Relaxed surfaces of TiTaC2 (R-3m)

Miller indices refer to the conventional cell with roughly a = 3.1 Å, c = 15.2 Å. A slab's termination, or an adsorbate's site, needn't be the most stable one. Unless it was free, the lattice is the bulk crystal's, which may come from another functional.

A (0001) slab with Ti beyond the crystal's formula (C4Ta2Ti3), relaxed in r2SCAN:
9
Lattice="3.1142 0 0 -1.5571 2.697 0 0 0 25.0395" pbc="T T F"
Ti 0 0 7.575
C 0 1.798 8.633
Ta 1.557 0.899 9.983
C 0 0 11.277
Ti 0 1.798 12.52
C 1.557 0.899 13.763
Ta 0 0 15.057
C 0 1.798 16.406
Ti 1.557 0.899 17.465

A (0001) slab with Ta beyond the crystal's formula (C4Ta3Ti2), relaxed in r2SCAN:
9
Lattice="3.1142 0 0 -1.5571 2.697 0 0 0 25.0395" pbc="T T F"
Ta 0 0 7.564
C 0 1.798 8.703
Ti 1.557 0.899 9.988
C 0 0 11.249
Ta 0 1.798 12.52
C 1.557 0.899 13.79
Ti 0 0 15.051
C 0 1.798 16.337
Ta 1.557 0.899 17.475
